Relaxed structures: Fm-3m CaF2(110) on P-4m2 AlInP2(100) [zincblende (110)]

1 cell of CaF2(110) on 1 of AlInP2(100), with [1-10] along [010]; the film is strained by +4.8% and +4.2% in the plane and −3.9% along its normal. The learned potential PET-MAD placed the film on the substrate, for up to three pairs of terminations. DFT then relaxed up to 6 Å on each side of the interface, with the rest of the substrate held and the rest of the film rigid, and the same atoms of each slab alone.

The strained slab of Fm-3m CaF2(110) alone (10 Ca and 20 F atoms), relaxed in r2SCAN+rVV10:
30
Lattice="3.9996 0 0 0 5.688 0 0 0 30.24" pbc="T T F"
F 2 0.512 6.828
F 2 3.602 6.827
Ca 3.999 4.901 6.991
Ca 1.999 2.057 8.571
F 0 0.669 8.687
F 0 3.445 8.686
F 1.999 0.611 10.5
F 1.999 3.503 10.501
Ca 3.998 4.901 10.54
F 3.999 0.661 12.354
Ca 1.998 2.056 12.354
F 3.999 3.452 12.354
F 1.999 0.608 14.198
F 1.999 3.505 14.198
Ca 3.998 4.9 14.198
F 3.999 0.661 16.042
Ca 1.998 2.056 16.042
F 3.999 3.452 16.042
F 1.999 0.608 17.886
F 1.999 3.505 17.886
Ca 3.998 4.9 17.886
F 0.002 0.658 19.74
Ca 1.999 2.057 19.697
F 0.002 3.455 19.74
F 1.998 0.602 21.552
F 1.998 3.514 21.551
Ca 3.996 4.901 21.676
Ca 2 2.057 23.249
F 0.002 0.757 23.434
F 0.003 3.357 23.428

The interface (5 Al, 10 Ca, 20 F, 5 In and 10 P atoms), relaxed in r2SCAN+rVV10:
50
Lattice="3.9996 0 0 0 5.688 0 0 0 50.4" pbc="T T F"
P 3.997 1.447 6.616
Al 1.998 2.474 7.29
In 0.002 0.021 8.741
P 2 4.163 8.909
P 0.001 1.526 10.828
Al 2.001 2.829 10.886
In 0 0 12.857
P 2 4.138 12.857
P 0 1.55 14.857
Al 2 2.844 14.857
In 0 0 16.857
P 2 4.138 16.857
P 0 1.55 18.857
Al 2 2.844 18.857
P 1.998 4.146 20.84
In 3.998 0.016 20.881
P 3.996 1.565 22.912
Al 1.996 2.875 22.853
In 3.995 5.471 24.708
P 1.995 4.04 24.878
F 3.995 0.73 26.745
Ca 1.994 2.305 27.206
F 3.994 3.304 27.442
F 1.994 0.808 28.873
Ca 3.994 5.041 28.9
F 1.994 3.767 29.028
F 3.994 0.813 30.745
Ca 1.994 2.238 30.793
F 3.994 3.606 30.796
F 1.994 0.783 32.621
F 1.994 3.68 32.62
Ca 3.993 5.076 32.621
F 3.994 0.837 34.465
Ca 1.994 2.232 34.465
F 3.994 3.627 34.465
F 1.994 0.783 36.309
F 1.994 3.68 36.309
Ca 3.993 5.076 36.309
F 3.994 0.837 38.153
Ca 1.994 2.232 38.153
F 3.994 3.627 38.153
F 1.997 0.787 40.007
F 1.997 3.678 40.007
Ca 3.994 5.076 39.964
F 3.993 0.845 41.817
F 3.993 3.621 41.819
Ca 1.992 2.232 41.943
Ca 3.995 5.077 43.516
F 1.998 0.689 43.695
F 1.997 3.776 43.701
